Relaxed point defects in Hf6C2N3 (P-31m)

Each is one defect in a periodic cell, named by the atoms that it adds and removes. Nearby atoms may have rearranged, and its site needn't be the most stable one. Unless it was free, the lattice is the bulk crystal's, which may come from another functional.

One interstitial H atom (C6HHf18N9), relaxed in r2SCAN with the lattice free:
34
Lattice="-2.7611 -4.7823 -10.8191 0 0 -16.2287 5.5222 0 21.6382" pbc="T T T"
H -2.758 -4.781 -24.376
Hf -1.814 -3.147 -22.993
N -2.758 -4.781 -21.669
Hf -1.823 -3.161 -17.588
N -2.758 -4.781 -16.262
Hf -0.887 -4.781 -14.936
Hf -0.941 -1.634 -14.941
N 0.003 -3.193 -13.557
Hf 0.893 -4.781 -12.178
Hf -1.819 -3.155 -12.175
Hf 0.947 -1.634 -12.173
N -2.758 -4.781 -10.855
C 0.003 -3.187 -10.852
Hf -0.871 -4.781 -9.531
Hf -0.936 -1.625 -9.53
N 0.008 -3.185 -8.148
Hf 0.886 -4.781 -6.766
Hf 0.938 -1.619 -6.768
C 0.003 -3.187 -5.443
Hf -0.88 -4.781 -4.12
Hf 1.82 -3.147 -4.122
Hf -0.933 -1.619 -4.117
N -0.002 -3.185 -2.738
N 2.764 -1.588 -2.738
Hf 0.876 -4.781 -1.354
Hf 0.942 -1.625 -1.356
C 0.003 -3.187 -0.033
C 2.764 -1.593 -0.033
Hf 1.825 -3.155 1.29
N 2.769 -1.596 2.671
C 2.764 -1.593 5.376
Hf 1.828 -3.161 6.702
N 2.759 -1.596 8.081
C 2.764 -1.593 10.786

One N vacancy (C12Hf36N17), relaxed in r2SCAN:
65
Lattice="-8.2858 -4.7838 0 8.2858 -4.7838 0 16.5717 0 10.8144" pbc="T T T"
C 2.762 -1.595 0.008
C 0 -6.378 0.087
Hf 4.587 -7.938 1.323
Hf 1.878 -6.405 1.287
Hf 7.343 -6.41 1.323
Hf 4.641 -4.787 1.323
Hf 10.159 -4.785 1.335
Hf -0.916 -4.738 1.287
Hf 1.826 -3.161 1.335
Hf 7.323 -3.208 1.287
Hf 4.586 -1.622 1.335
N 2.755 -7.969 2.704
N 5.524 -6.378 2.698
N 0 -3.198 2.704
N 5.531 -3.185 2.704
N 2.762 -1.595 2.709
Hf 6.46 -7.945 4.073
Hf 3.699 -6.406 4.073
Hf 9.228 -6.41 4.084
Hf 6.412 -4.785 4.073
Hf 11.931 -4.787 4.084
Hf 0.916 -4.738 4.12
Hf 3.699 -3.155 4.084
Hf 9.248 -3.208 4.12
Hf 6.407 -1.621 4.12
C 8.286 -1.595 5.32
C 8.287 -7.972 5.409
C 5.524 -6.378 5.399
C 11.048 -6.378 5.416
N 2.758 -4.786 5.415
N 8.286 -4.779 5.415
N 13.814 -4.786 5.415
C 5.522 -3.189 5.409
C 11.048 -3.191 5.409
Hf 10.11 -7.936 6.742
Hf 7.348 -6.407 6.727
Hf 12.866 -6.411 6.742
Hf 4.637 -4.785 6.727
Hf 10.167 -4.788 6.742
Hf 15.686 -4.782 6.727
Hf 7.346 -3.159 6.727
Hf 12.873 -3.16 6.727
Hf 10.111 -1.626 6.727
N 13.813 -7.971 8.111
N 11.048 -6.378 8.12
N 16.572 -6.378 8.111
N 11.044 -3.187 8.111
N 16.572 -3.194 8.111
N 13.81 -1.595 8.102
Hf 11.984 -7.943 9.494
Hf 9.224 -6.407 9.494
Hf 14.747 -6.41 9.495
Hf 6.404 -4.788 9.479
Hf 11.935 -4.785 9.494
Hf 17.457 -4.782 9.495
Hf 9.226 -3.159 9.495
Hf 14.747 -3.153 9.479
Hf 11.992 -1.627 9.479
N 8.286 -4.779 10.806
N 13.814 -4.786 10.806
N 19.33 -4.786 10.806
C 11.05 -3.189 10.813
C 16.57 -3.188 10.813
C 22.095 -3.191 10.813
C 13.81 -1.595 10.805
